Computed properties of Ta7Pt6 (R-3m)

Ta7Pt6 was built from Ta7Ni6 (R-3m; itself a constructed crystal) by replacing Ni by Pt.

r2SCAN: meta-GGA DFT, gave the structure
HSE06: hybrid DFT, relaxed for itself
PBEsol: plane-wave DFT, relaxed for itself

Computing times, on virtual CPUs of a shared AMD EPYC server
Method | k-points | One run
r2SCAN | 7×7×7 | 1.7 min on 1 CPU
PBEsol | 7×7×7 | 68 s on 1 CPU
r2SCAN (second run) | 7×7×7 | 48 s on 1 CPU
HSE06 | 7×7×7 | 38 s on 16 CPUs
HSE12s | 7×7×7 | 43 s on 16 CPUs
One run is the wall time to compute the 13-atom cell from scratch, at fixed geometry with those k-points, plus any analysis of its bands, orbitals and charges, which differs between methods.

HSE06 tends to make a metal's bands too wide and its moments too large, so a GGA is often nearer to measurement. The density of states is a broadened average over interpolated bands, and can be 20% or more from the value at the Fermi level itself.

The crystal is trigonal (R-3m). Its primitive cell in fractional coordinates:
a, b, c = 5.216, 5.216, 9.711 Å; α, β, γ = 90°, 105.58°, 120°
Pt 0.3266 0.91 0.2366
Pt 0.6734 0.09 0.7634
Pt 0.3266 0.4166 0.2366
Pt 0.6734 0.5834 0.7634
Pt 0.82 0.91 0.2366
Pt 0.18 0.09 0.7634
Ta 0 0 0
Ta 0.3285 0.1642 0.4927
Ta 0.6715 0.8358 0.5073
Ta 0.6943 0.3471 0.0414
Ta 0.3057 0.6529 0.9586
Ta 0.9057 0.4528 0.3585
Ta 0.0943 0.5472 0.6415

At 0 K, PBEsol finds no imaginary vibration at the zone centre, though the machine-learned potential MACE-MPA-0 finds a vibration that is very soft or unstable.

Property | r2SCAN | HSE06 | PBEsol
Formation energy (eV/atom) | −0.534 | −0.619 | −0.509
Volume per atom (Å³) | 16.73 | 16.64 | 16.50
Bulk modulus (GPa) | 266 | n/a | 270
Density of states within 0.4 eV of E_F (states/eV per atom) | 0.66 | 0.50 | 0.70
Shear modulus (GPa) | 135 | n/a | 133

It has no band gap in r2SCAN, and the states at the Fermi level are mainly Ta d and Pt d. It has none in HSE06 or HSE12s either. The force field EAM disagrees on the shear modulus, giving 42 GPa. The machine-learned potential MACE-MPA-0 disagrees on the shear modulus, giving 81 GPa.